Relaxed structures from a DFT study of Zr on Si's site at the intrinsic stacking fault on (111) in Si (Fd-3m)

They can include metastable forms, forms that only their symmetry keeps from distorting, and reference structures, such as a clean host or a free molecule. Many lattices were held, and may come from another functional. Learned potentials proposed many of the starting structures, and made any amorphous part.

A periodic cell with the fault and a point defect at one site (191 Si and 1 Zr atoms), relaxed in r2SCAN:
192
Lattice="11.54 -6.6626 0 0 13.3252 0 0 0 25.1684" pbc="T T T"
Si 9.62 3.387 -0.001
Si 1.921 10.049 -0.001
Zr -0.001 12.492 2.037
Si 9.688 -3.427 2.339
Si 5.77 -3.332 2.339
Si 3.959 0.028 2.33
Si 7.75 -0.032 2.34
Si 1.852 3.235 2.339
Si 5.771 3.331 2.339
Si 3.79 6.63 2.339
Si 0 6.666 2.34
Si 7.581 6.691 2.33
Si 9.586 3.357 2.372
Si 1.955 10.018 2.373
Si 0 1.862 2.993
Si 7.698 -4.429 3.121
Si 9.658 -1.174 3.111
Si 5.83 -1.115 3.126
Si 3.843 2.234 3.121
Si 7.687 2.194 3.132
Si 1.882 5.489 3.111
Si 5.709 5.547 3.126
Si 0 8.906 3.134
Si 3.854 8.855 3.132
Si 2.194 -1.114 3.295
Si 9.345 5.55 3.296
Si 0 2.143 5.374
Si 5.776 -1.128 5.486
Si 9.63 -1.144 5.468
Si 3.846 2.204 5.479
Si 7.694 2.199 5.49
Si 1.91 5.519 5.468
Si 5.764 5.535 5.486
Si 0 8.871 5.488
Si 3.845 8.862 5.49
Si 7.694 8.867 5.479
Si 9.569 5.522 5.596
Si 1.971 12.185 5.596
Si 0 4.366 6.224
Si 7.701 -2.238 6.264
Si 1.918 1.106 6.274
Si 5.767 1.092 6.267
Si 9.62 1.08 6.258
Si 3.839 4.425 6.264
Si 7.657 4.401 6.325
Si 1.92 7.743 6.258
Si 5.773 7.755 6.267
Si 9.622 7.768 6.274
Si 0 11.085 6.277
Si 3.883 11.064 6.325
Si 7.698 -2.235 8.62
Si 1.924 1.101 8.624
Si 5.768 1.095 8.622
Si 9.619 1.091 8.613
Si 0 4.406 8.589
Si 3.841 4.428 8.62
Si 1.921 7.754 8.613
Si 5.772 7.758 8.622
Si 9.615 7.764 8.624
Si -0.001 11.09 8.629
Si 7.67 4.412 8.662
Si 3.869 11.074 8.662
Si 9.619 -3.343 9.411
Si 3.847 -0.016 9.411
Si 7.694 -0.013 9.406
Si 1.92 3.32 9.411
Si 5.75 3.308 9.431
Si 9.615 3.311 9.41
Si 0 6.632 9.389
Si 3.846 6.65 9.406
Si 7.693 6.646 9.411
Si 1.924 9.974 9.41
Si 5.79 9.971 9.431
Si 0 13.316 9.409
Si 9.618 -3.333 11.781
Si 3.846 -0.003 11.781
Si 7.693 -0.003 11.778
Si 1.922 3.329 11.781
Si 5.761 3.323 11.795
Si 9.618 3.323 11.78
Si 0 6.653 11.765
Si 3.847 6.659 11.778
Si 7.694 6.66 11.781
Si 1.922 9.986 11.78
Si 5.779 9.986 11.795
Si 0 13.323 11.78
Si 7.698 -2.221 12.576
Si 1.923 1.109 12.572
Si 5.77 1.103 12.577
Si 9.619 1.103 12.567
Si 0 4.44 12.571
Si 3.841 4.442 12.576
Si 7.693 4.437 12.565
Si 1.92 7.766 12.567
Si 5.77 7.766 12.577
Si 9.617 7.772 12.572
Si 0 11.102 12.57
Si 3.846 11.1 12.565
Si 9.617 -5.543 14.943
Si 3.842 -2.212 14.933
Si 7.694 -2.212 14.944
Si 1.923 1.12 14.943
Si 5.771 1.116 14.945
Si 9.618 1.115 14.939
Si 0 4.451 14.94
Si 3.846 4.451 14.945
Si 7.698 4.45 14.933
Si 1.922 7.778 14.939
Si 5.769 7.778 14.945
Si 0 11.112 14.94
Si 5.764 -3.32 15.719
Si 9.618 -3.32 15.73
Si 0 0.009 15.729
Si 3.846 0.007 15.728
Si 7.696 0.009 15.732
Si 1.922 3.343 15.73
Si 5.776 3.343 15.719
Si 9.618 3.338 15.724
Si 0 6.671 15.731
Si 3.845 6.672 15.732
Si 7.695 6.67 15.728
Si 1.923 10.001 15.724
Si 5.758 -3.308 18.067
Si 9.616 -3.31 18.081
Si 0 0.017 18.082
Si 3.847 0.018 18.079
Si 7.694 0.017 18.085
Si 9.617 3.346 18.077
Si 1.924 3.352 18.081
Si 5.782 3.354 18.067
Si 0 6.679 18.084
Si 3.846 6.679 18.085
Si 7.693 6.68 18.079
Si 1.923 10.009 18.077
Si 7.679 -4.415 18.838
Si 3.861 2.248 18.838
Si 1.924 -1.095 18.861
Si 5.769 -1.092 18.865
Si 9.617 -1.09 18.872
Si 0 2.241 18.862
Si 7.696 2.239 18.865
Si 1.923 5.573 18.872
Si 5.771 5.571 18.865
Si 9.617 5.567 18.86
Si 0 8.902 18.863
Si 3.844 8.901 18.865
Si 7.665 -4.399 21.181
Si 1.932 -1.082 21.214
Si 5.77 -1.084 21.221
Si 9.617 -1.082 21.229
Si 0 2.249 21.214
Si 7.698 2.245 21.221
Si 3.875 2.263 21.181
Si 1.923 5.581 21.229
Si 5.77 5.579 21.221
Si 9.608 5.581 21.214
Si 0 8.911 21.218
Si 3.842 8.908 21.221
Si 9.579 -5.506 21.943
Si 1.961 1.156 21.943
Si 3.848 -2.197 22.007
Si 7.691 -2.193 22.005
Si 5.774 1.138 22.002
Si 9.62 1.143 22.016
Si 0 4.467 22.009
Si 3.849 4.47 22.006
Si 7.692 4.465 22.006
Si 1.92 7.806 22.016
Si 5.766 7.8 22.002
Si 0 11.137 21.99
Si 9.541 -5.478 24.275
Si 1.998 1.184 24.275
Si 0 11.177 24.344
Si 3.853 -2.195 24.363
Si 7.695 -2.186 24.363
Si 5.777 1.139 24.36
Si 9.629 1.151 24.376
Si 0 4.46 24.363
Si 3.845 4.476 24.363
Si 7.687 4.468 24.363
Si 1.911 7.814 24.376
Si 5.763 7.801 24.36
Si 0 0.188 24.874
Si 3.857 0.021 25.143
Si 7.683 6.684 25.143
Si 5.775 -3.306 25.152
Si 9.61 -3.302 25.153
Si 7.702 0.033 25.152
Si 1.931 3.361 25.153
Si 5.766 3.356 25.152
Si 0 6.682 25.154
Si 3.838 6.696 25.152

A periodic cell with the fault and a point defect at one site (191 Si and 1 Zr atoms), relaxed in r2SCAN:
192
Lattice="11.54 -6.6626 0 0 13.3252 0 0 0 25.1684" pbc="T T T"
Zr 10.819 6.248 0.275
Si 5.79 -3.313 2.33
Si 9.63 -3.311 2.339
Si 3.876 0.01 2.328
Si 7.718 0.025 2.329
Si 5.787 3.342 2.328
Si 1.946 3.354 2.328
Si 9.663 3.363 2.314
Si 0.025 6.672 2.33
Si 3.88 6.673 2.329
Si 7.743 6.689 2.314
Si 1.947 9.996 2.339
Si 0.163 0.095 2.606
Si 7.713 -4.422 3.119
Si 5.8 -1.09 3.119
Si 9.638 -1.089 3.122
Si 3.862 2.231 3.119
Si 7.723 2.253 3.106
Si 1.955 5.57 3.119
Si 5.812 5.563 3.106
Si 9.68 5.59 3.139
Si 0.026 8.893 3.119
Si 3.875 8.893 3.122
Si 2.025 -1.137 3.206
Si 0.027 2.324 3.206
Si 7.713 -4.428 5.476
Si 1.982 -1.119 5.538
Si 5.796 -1.097 5.476
Si 9.639 -1.092 5.48
Si 3.87 2.235 5.474
Si 7.721 2.241 5.466
Si 0.022 2.277 5.538
Si 1.947 5.569 5.476
Si 5.801 5.567 5.466
Si 9.645 5.57 5.492
Si 0.021 8.895 5.476
Si 3.873 8.894 5.48
Si 9.638 -5.529 6.267
Si 3.898 -2.223 6.299
Si 7.717 -2.206 6.261
Si 1.949 1.126 6.267
Si 5.796 1.127 6.253
Si 9.636 1.128 6.261
Si 0.024 4.488 6.3
Si 3.873 4.457 6.253
Si 7.717 4.456 6.263
Si 1.947 7.788 6.261
Si 5.794 7.782 6.261
Si 0.03 11.113 6.267
Si 9.63 -5.544 8.619
Si 3.878 -2.219 8.641
Si 7.71 -2.212 8.615
Si 1.942 1.121 8.618
Si 5.789 1.122 8.608
Si 9.631 1.122 8.616
Si 0.017 4.469 8.641
Si 3.865 4.453 8.608
Si 7.71 4.452 8.616
Si 1.939 7.784 8.615
Si 5.787 7.78 8.616
Si 0.013 11.112 8.619
Si 5.797 -3.33 9.418
Si 9.632 -3.321 9.404
Si 0.016 0.01 9.403
Si 3.867 0.011 9.403
Si 7.708 0.009 9.401
Si 1.942 3.344 9.403
Si 5.785 3.34 9.4
Si 9.629 3.34 9.407
Si 0.014 6.685 9.418
Si 3.862 6.672 9.401
Si 7.707 6.67 9.407
Si 1.94 10.003 9.405
Si 5.781 -3.33 11.783
Si 9.622 -3.329 11.774
Si 0.006 0.004 11.774
Si 3.855 0.007 11.772
Si 7.699 0.004 11.773
Si 1.933 3.335 11.772
Si 5.776 3.335 11.771
Si 9.621 3.335 11.778
Si 0.006 6.672 11.784
Si 3.853 6.666 11.773
Si 7.699 6.664 11.778
Si 1.927 9.998 11.774
Si 9.621 -5.55 12.567
Si 3.851 -2.216 12.558
Si 7.701 -2.216 12.568
Si 1.929 1.114 12.563
Si 5.776 1.115 12.566
Si 9.619 1.115 12.568
Si 0.006 4.443 12.558
Si 3.854 4.445 12.566
Si 7.695 4.443 12.568
Si 1.931 7.778 12.568
Si 5.774 7.773 12.568
Si 0.004 11.108 12.567
Si 7.69 -2.22 14.937
Si 11.538 -2.23 14.925
Si 1.92 1.109 14.934
Si 5.767 1.11 14.937
Si 9.612 1.107 14.937
Si 3.844 4.44 14.937
Si 7.682 4.436 14.94
Si 11.534 4.44 14.938
Si 1.922 7.771 14.937
Si 5.764 7.771 14.937
Si 9.611 7.769 14.938
Si 3.837 11.108 14.925
Si 9.613 -3.334 15.721
Si 3.843 0 15.721
Si 7.688 -0.001 15.727
Si 11.536 -0.013 15.707
Si 1.921 3.329 15.721
Si 5.759 3.325 15.737
Si 9.608 3.328 15.723
Si 3.843 6.659 15.727
Si 7.686 6.657 15.723
Si 11.536 6.661 15.724
Si 1.919 9.993 15.721
Si 5.756 9.998 15.707
Si 9.603 -3.338 18.073
Si 3.835 -0.003 18.073
Si 7.681 -0.005 18.08
Si 11.53 -0.028 18.053
Si 1.914 3.324 18.073
Si 5.744 3.317 18.095
Si 9.6 3.321 18.074
Si 3.836 6.656 18.08
Si 7.675 6.655 18.074
Si 11.532 6.659 18.076
Si 1.91 9.987 18.073
Si 5.74 10.001 18.053
Si 11.526 2.187 18.817
Si 7.657 8.89 18.817
Si 11.532 -4.444 18.856
Si 5.755 -1.112 18.861
Si 9.605 -1.119 18.858
Si 3.816 2.204 18.891
Si 7.676 2.215 18.867
Si 1.914 5.542 18.861
Si 5.755 5.541 18.867
Si 9.604 5.546 18.851
Si 3.833 8.879 18.858
Si 1.916 12.21 18.856
Si 11.538 -4.447 21.208
Si 1.916 -1.107 21.208
Si 5.751 -1.111 21.218
Si 9.602 -1.121 21.215
Si 7.666 2.21 21.224
Si 11.523 2.17 21.156
Si 1.912 5.538 21.218
Si 5.746 5.535 21.224
Si 9.6 5.544 21.204
Si 3.829 8.878 21.215
Si 7.64 8.897 21.156
Si 3.781 2.184 21.257
Si 11.537 4.387 21.886
Si 9.567 7.8 21.885
Si 7.675 -2.223 21.996
Si 11.526 -2.229 22.004
Si 5.734 1.107 22.014
Si 9.598 1.102 21.992
Si 3.825 4.414 22.014
Si 7.682 4.437 21.994
Si 1.911 7.76 21.996
Si 5.752 7.762 21.992
Si 3.832 11.098 22.004
Si 1.856 1.073 22.108
Si 9.479 -5.318 24.186
Si 0.133 10.869 24.186
Si 7.713 4.454 24.347
Si 3.855 -2.21 24.361
Si 7.658 -2.169 24.356
Si 5.695 1.116 24.371
Si 9.597 1.093 24.35
Si 0.013 4.446 24.361
Si 3.813 4.376 24.371
Si 1.95 7.719 24.356
Si 5.744 7.767 24.35
Si 1.613 0.933 24.489
Si 5.77 -3.33 25.143
Si 3.728 0.016 25.143
Si 7.638 0.035 25.142
Si 1.876 3.223 25.143
Si 5.773 3.334 25.143
Si 9.654 3.319 25.109
Si 3.848 6.599 25.142
Si 0 6.664 25.143
Si 7.7 6.703 25.109
Si 9.584 -3.219 25.152
Si 2.004 9.912 25.152

A periodic cell with the fault and a point defect at one site (191 Si and 1 Zr atoms), relaxed in r2SCAN:
192
Lattice="11.54 -6.6626 0 0 13.3252 0 0 0 25.1684" pbc="T T T"
Si 9.612 -3.332 2.341
Si 3.85 0.002 2.341
Si 7.694 -0.001 2.34
Si 1.928 3.331 2.341
Si 5.773 3.332 2.337
Si 9.618 3.326 2.341
Si 0 6.657 2.337
Si 3.847 6.661 2.34
Si 7.691 6.665 2.341
Si 1.922 9.988 2.341
Si 5.767 9.994 2.337
Si 0.001 -0.001 2.598
Si 5.771 -1.111 3.127
Si 9.617 -1.112 3.127
Si 3.851 2.222 3.125
Si 7.694 2.219 3.127
Si 1.924 5.551 3.127
Si 5.77 5.551 3.127
Si 0 8.878 3.125
Si 3.847 8.882 3.127
Si 7.689 8.884 3.125
Si 1.957 -1.131 3.172
Si 0 2.258 3.172
Si 9.584 5.532 3.172
Si 5.772 -1.114 5.484
Si 9.617 -1.11 5.484
Si 0 2.248 5.516
Si 3.847 2.22 5.481
Si 7.691 2.219 5.483
Si 5.768 5.549 5.483
Si 9.592 5.536 5.516
Si 1.922 5.553 5.484
Si 0 8.881 5.481
Si 3.849 8.881 5.484
Si 7.693 8.882 5.481
Si 1.948 12.199 5.516
Si 7.695 -2.222 6.265
Si 1.925 1.11 6.266
Si 5.77 1.107 6.265
Si 9.616 1.11 6.265
Si 3.845 4.44 6.265
Si 7.676 4.43 6.291
Si 0 4.46 6.291
Si 1.925 7.773 6.265
Si 5.771 7.77 6.265
Si 9.616 7.772 6.266
Si 0 11.101 6.266
Si 3.864 11.093 6.291
Si 7.694 -2.223 8.618
Si 1.924 1.109 8.618
Si 5.769 1.108 8.618
Si 9.616 1.11 8.618
Si 3.845 4.44 8.618
Si 7.683 4.435 8.636
Si 0 4.451 8.636
Si 1.923 7.772 8.618
Si 5.77 7.771 8.618
Si 9.615 7.772 8.618
Si 0 11.102 8.618
Si 3.856 11.097 8.636
Si 9.616 -3.332 9.407
Si 3.847 -0.002 9.407
Si 7.693 -0.002 9.405
Si 1.923 3.33 9.407
Si 5.762 3.325 9.415
Si 9.616 3.329 9.407
Si 0 6.67 9.415
Si 3.846 6.661 9.405
Si 7.692 6.661 9.407
Si 1.924 9.992 9.407
Si 5.777 9.988 9.415
Si 0 13.323 9.404
Si 9.616 -3.334 11.776
Si 3.847 0 11.776
Si 7.693 -0.001 11.776
Si 1.924 3.329 11.776
Si 5.767 3.328 11.783
Si 9.618 3.329 11.776
Si 0 6.665 11.782
Si 3.847 6.661 11.776
Si 7.694 6.663 11.776
Si 1.922 9.992 11.776
Si 5.773 9.991 11.782
Si 0 13.324 11.775
Si 7.695 -2.221 12.569
Si 1.922 1.108 12.568
Si 5.77 1.107 12.57
Si 9.615 1.11 12.569
Si 0 4.439 12.562
Si 3.845 4.441 12.57
Si 7.694 4.441 12.562
Si 1.925 7.772 12.569
Si 5.77 7.769 12.569
Si 9.617 7.771 12.568
Si 0 11.103 12.568
Si 3.846 11.103 12.562
Si 7.693 -2.221 14.939
Si 1.923 1.109 14.939
Si 5.771 1.108 14.939
Si 9.616 1.108 14.939
Si 0 4.436 14.929
Si 3.847 4.441 14.939
Si 7.697 4.442 14.929
Si 1.924 7.771 14.939
Si 5.769 7.771 14.939
Si 9.617 7.771 14.939
Si 0 11.103 14.939
Si 3.843 11.105 14.929
Si 9.617 -3.332 15.723
Si 3.847 -0.002 15.723
Si 7.693 -0.001 15.727
Si 1.923 3.33 15.723
Si 5.776 3.333 15.715
Si 9.616 3.33 15.723
Si 0 6.654 15.715
Si 3.847 6.661 15.727
Si 7.693 6.66 15.723
Si 1.924 9.993 15.723
Si 5.764 9.996 15.715
Si 0 13.324 15.728
Si 9.615 -3.332 18.074
Si 3.848 -0.001 18.075
Si 7.693 -0.002 18.08
Si 1.925 3.33 18.075
Si 5.782 3.336 18.063
Si 9.617 3.328 18.074
Si 0 6.648 18.063
Si 3.846 6.661 18.08
Si 7.692 6.662 18.074
Si 1.923 9.991 18.074
Si 5.758 9.999 18.063
Si 0 13.324 18.082
Si 3.861 2.228 18.834
Si 0 8.865 18.834
Si 7.678 8.891 18.834
Si 5.769 -1.111 18.861
Si 9.616 -1.114 18.861
Si 0 2.222 18.861
Si 7.695 2.22 18.862
Si 1.924 5.549 18.861
Si 9.615 5.55 18.861
Si 5.771 5.552 18.861
Si 3.845 8.882 18.861
Si 1.925 12.212 18.861
Si 5.771 -1.111 21.217
Si 9.615 -1.112 21.217
Si 0 2.226 21.215
Si 3.866 2.231 21.179
Si 7.693 2.218 21.218
Si 9.611 5.548 21.215
Si 1.925 5.551 21.217
Si 5.769 5.551 21.217
Si 0 8.859 21.179
Si 3.846 8.881 21.217
Si 7.673 8.893 21.178
Si 1.929 12.21 21.215
Si 9.59 -5.538 21.95
Si 7.693 -2.223 22.003
Si 1.95 1.124 21.951
Si 5.77 1.11 22.003
Si 9.617 1.108 22.003
Si 0 4.444 22.003
Si 3.847 4.44 22.003
Si 7.69 4.439 22.003
Si 1.923 7.771 22.003
Si 5.77 7.772 22.003
Si 0 11.072 21.951
Si 3.85 11.101 22.003
Si 2.12 1.222 24.274
Si 9.419 7.886 24.273
Si 0 10.876 24.274
Si 7.674 -2.199 24.362
Si 5.799 1.114 24.362
Si 9.607 1.081 24.362
Si 0 4.443 24.358
Si 7.691 4.439 24.358
Si 3.866 4.463 24.362
Si 1.934 7.743 24.362
Si 5.74 7.777 24.362
Si 3.849 11.101 24.358
Si 5.77 -3.332 25.149
Si 5.77 3.33 25.149
Si 0 6.66 25.149
Si 9.593 -3.286 25.151
Si 3.898 -0.005 25.151
Si 7.693 -0.001 25.152
Si 9.588 3.287 25.151
Si 1.947 3.376 25.151
Si 3.846 6.661 25.152
Si 7.641 6.658 25.151
Zr 11.537 6.662 25.161
Si 1.952 9.949 25.151

A periodic cell with the fault and a point defect at one site (191 Si and 1 Zr atoms), relaxed in r2SCAN:
192
Lattice="11.54 -6.6626 0 0 13.3252 0 0 0 25.1684" pbc="T T T"
Si 9.575 -3.225 0.01
Si 3.964 -0.017 0.009
Si 7.696 0 -0.002
Si 9.548 3.239 0.009
Si 1.969 3.438 0.009
Si 7.581 6.645 0.01
Si 3.849 6.662 -0.002
Si 1.997 9.901 0.009
Si 0.003 -0.001 1.962
Si 5.77 -3.331 2.348
Si 5.774 3.332 2.348
Si 0.002 6.66 2.348
Si 9.624 -3.326 2.354
Si 3.852 -0.007 2.353
Si 7.695 0 2.35
Si 1.921 3.336 2.354
Si 9.611 3.332 2.353
Si 3.849 6.662 2.35
Si 7.693 6.655 2.354
Si 1.933 9.994 2.353
Si 1.861 -1.073 3.028
Si 0.002 2.144 3.028
Si 9.685 5.59 3.028
Si 7.696 -4.442 3.121
Si 5.774 -1.112 3.136
Si 9.619 -1.108 3.136
Si 3.849 2.221 3.121
Si 7.694 2.22 3.136
Si 1.926 5.554 3.136
Si 5.77 5.551 3.136
Si 0.002 8.883 3.12
Si 3.851 8.882 3.136
Si 1.909 -1.101 5.407
Si 0.002 2.201 5.407
Si 9.636 5.562 5.407
Si 7.698 -4.444 5.476
Si 5.773 -1.113 5.486
Si 9.62 -1.109 5.486
Si 3.846 2.219 5.476
Si 7.693 2.221 5.486
Si 1.924 5.554 5.486
Si 5.771 5.55 5.487
Si 0.002 8.887 5.476
Si 3.85 8.883 5.486
Si 9.629 -5.558 6.237
Si 3.83 -2.21 6.236
Si 1.916 1.105 6.236
Si 0.002 4.419 6.236
Si 7.715 4.453 6.236
Si 0.002 11.116 6.236
Si 7.696 -2.224 6.265
Si 5.769 1.111 6.265
Si 9.62 1.112 6.265
Si 3.848 4.439 6.265
Si 1.923 7.775 6.265
Si 5.775 7.774 6.265
Si 9.622 -5.555 8.597
Si 3.839 -2.215 8.597
Si 7.695 -2.222 8.617
Si 1.92 1.108 8.597
Si 5.77 1.111 8.617
Si 9.619 1.111 8.617
Si 0.001 4.43 8.597
Si 3.848 4.44 8.617
Si 7.704 4.447 8.597
Si 1.924 7.774 8.617
Si 5.772 7.773 8.617
Si 0.001 11.109 8.596
Si 5.764 -3.327 9.396
Si 9.619 -3.337 9.397
Si 0.001 0 9.397
Si 3.843 0.002 9.397
Si 7.695 0 9.405
Si 1.924 3.326 9.397
Si 5.779 3.335 9.396
Si 9.623 3.335 9.397
Si 0.002 6.654 9.396
Si 3.848 6.662 9.405
Si 7.7 6.664 9.397
Si 1.92 9.998 9.397
Si 5.768 -3.33 11.772
Si 9.619 -3.334 11.771
Si 0.001 0 11.771
Si 3.845 0.001 11.771
Si 7.695 0 11.778
Si 1.924 3.328 11.772
Si 5.775 3.333 11.772
Si 9.62 3.333 11.771
Si 0.002 6.659 11.772
Si 3.848 6.662 11.778
Si 7.697 6.663 11.771
Si 1.923 9.996 11.771
Si 9.619 -5.553 12.568
Si 3.845 -2.22 12.566
Si 7.695 -2.223 12.566
Si 1.923 1.109 12.568
Si 5.769 1.11 12.566
Si 9.62 1.112 12.566
Si 0.001 4.439 12.566
Si 3.847 4.439 12.567
Si 7.697 4.443 12.566
Si 1.923 7.775 12.566
Si 5.773 7.773 12.566
Si 0.001 11.106 12.568
Si 9.62 -5.553 14.942
Si 3.847 -2.22 14.939
Si 7.697 -2.223 14.941
Si 1.923 1.109 14.942
Si 5.768 1.109 14.941
Si 9.619 1.113 14.941
Si 0.001 4.439 14.94
Si 3.846 4.439 14.942
Si 7.697 4.442 14.94
Si 1.924 7.776 14.941
Si 5.775 7.772 14.941
Si 0.002 11.106 14.942
Si 5.771 -3.331 15.727
Si 9.621 -3.334 15.735
Si 0.001 0 15.737
Si 3.844 -0.002 15.735
Si 7.695 0 15.727
Si 1.922 3.328 15.735
Si 5.773 3.331 15.727
Si 9.619 3.335 15.735
Si 0.002 6.661 15.727
Si 3.848 6.662 15.727
Si 7.699 6.661 15.736
Si 1.924 9.998 15.735
Si 5.768 -3.33 18.081
Si 9.622 -3.336 18.094
Si 0.002 -0.001 18.095
Si 3.843 -0.001 18.094
Si 7.695 0 18.081
Si 1.921 3.326 18.094
Si 5.775 3.333 18.081
Si 9.621 3.336 18.093
Si 0.002 6.658 18.081
Si 3.848 6.662 18.082
Si 7.701 6.661 18.094
Si 1.923 9.999 18.093
Si 7.691 -4.44 18.868
Si 1.918 -1.107 18.896
Si 5.771 -1.11 18.867
Si 9.618 -1.113 18.867
Si 0.002 2.212 18.896
Si 3.853 2.223 18.868
Si 7.697 2.221 18.867
Si 1.925 5.55 18.868
Si 5.773 5.553 18.868
Si 9.626 5.556 18.896
Si 0.002 8.879 18.868
Si 3.847 8.883 18.867
Si 7.679 -4.433 21.223
Si 5.771 -1.109 21.221
Si 9.618 -1.113 21.221
Si 3.866 2.23 21.223
Si 7.698 2.22 21.221
Si 1.926 5.549 21.221
Si 5.773 5.553 21.222
Si 0.002 8.863 21.223
Si 3.847 8.883 21.221
Si 1.923 -1.11 21.269
Si 0.002 2.217 21.269
Si 9.622 5.553 21.269
Si 3.856 -2.225 22.018
Si 7.693 -2.214 22.016
Si 5.782 1.109 22.015
Si 9.614 1.103 22.015
Si 0.002 4.448 22.019
Si 3.852 4.449 22.016
Si 7.69 4.438 22.019
Si 1.931 7.765 22.015
Si 5.764 7.771 22.016
Si 9.585 -5.533 22.055
Si 1.96 1.13 22.053
Si 0.003 11.064 22.054
Zr 0.003 -0.001 24.266
Si 9.348 -5.397 24.432
Si 3.856 -2.226 24.368
Si 7.657 -2.18 24.368
Si 5.827 1.122 24.368
Si 9.604 1.056 24.368
Si 2.198 1.267 24.429
Si 0.002 4.449 24.369
Si 7.688 4.437 24.369
Si 3.888 4.482 24.368
Si 1.942 7.718 24.368
Si 5.718 7.786 24.368
Si 0.003 10.791 24.431
Si 5.772 -3.332 25.161
Si 5.773 3.33 25.162
Si 0.003 6.661 25.161
